Relaxed point defects in FeTe2 (Pnnm)

Each is one defect in a periodic cell, named by the atoms that it adds and removes. Nearby atoms may have rearranged, and its site needn't be the most stable one. Unless it was free, the lattice is the bulk crystal's, which may come from another functional.

Ir in place of one Fe atom (Fe15IrTe32, charge +1), loosely relaxed in r2SCAN:
48
Lattice="-10.4911 0 0 -5.2455 -6.2451 7.7605 -5.2455 6.2451 7.7605" pbc="T T T"
Te -3.802 -0.871 1.935
Te -6.687 0.869 1.936
Te -9.003 -0.875 1.989
Te -1.49 0.874 1.998
Te -11.666 -2.271 3.884
Te -6.417 -2.268 3.871
Fe -10.49 -0.007 3.889
Fe -5.247 -0.003 3.874
Te -9.315 2.256 3.881
Te -4.071 2.258 3.877
Fe -13.113 -3.123 5.82
Fe -7.867 -3.123 5.814
Te -14.28 -0.852 5.811
Te -9.041 -0.861 5.823
Te -11.938 0.861 5.82
Te -6.7 0.853 5.814
Fe -13.122 3.117 5.824
Fe -7.874 3.119 5.813
Te -9.313 -3.983 7.759
Te -14.535 -3.926 7.761
Te -11.654 -2.262 7.759
Te -6.42 -2.269 7.754
Fe -10.491 -0.001 7.756
Fe -5.248 -0.01 7.758
Te -14.562 2.247 7.761
Te -9.327 2.259 7.758
Te -6.445 3.908 7.754
Te -11.668 3.981 7.76
Ir -5.254 6.241 7.761
Fe -13.111 -3.123 9.699
Fe -7.863 -3.118 9.699
Te -14.28 -0.852 9.704
Te -9.042 -0.861 9.691
Te -11.936 0.859 9.694
Te -6.7 0.851 9.703
Fe -13.121 3.115 9.697
Fe -7.871 3.12 9.699
Te -16.908 -2.273 11.647
Te -11.664 -2.27 11.633
Fe -15.741 -0.007 11.642
Fe -10.49 -0.005 11.628
Te -14.566 2.255 11.639
Te -9.314 2.26 11.635
Te -19.496 -0.875 13.529
Te -11.978 0.872 13.523
Te -14.295 -0.871 13.58
Te -17.181 0.867 13.581
Fe -15.737 -0.001 15.518
